Relaxed crystal structures

BiSc3(BO3)4 (R32), relaxed in HSE06:
{"group": "R32", "cell": {"a": 9.786, "c": 7.945}, "sites": [["Bi", "3a", 0, 0, 0], ["Sc", "9d", 0.5474, 0, 0], ["B", "3b", 0, 0, 0.5], ["B", "9e", 0.453, 0, 0.5], ["O", "9e", 0.5927, 0, 0.5], ["O", "9e", 0.8596, 0, 0.5], ["O", "18f", 0.0184, 0.2099, 0.1791]]}

CaBi2O4 (C2/m), relaxed in HSE06:
{"group": "C2/m", "cell": {"a": 20.151, "b": 4.246, "c": 6.099, "beta": 97.79}, "sites": [["Ca", "4i", 0.2406, 0, 0.2539], ["Bi", "4i", 0.104, 0, 0.832], ["Bi", "4i", 0.4083, 0, 0.7126], ["O", "4i", 0.1062, 0, 0.1846], ["O", "4i", 0.2042, 0, 0.8686], ["O", "4i", 0.3102, 0, 0.59], ["O", "4i", 0.4066, 0, 0.0606]]}
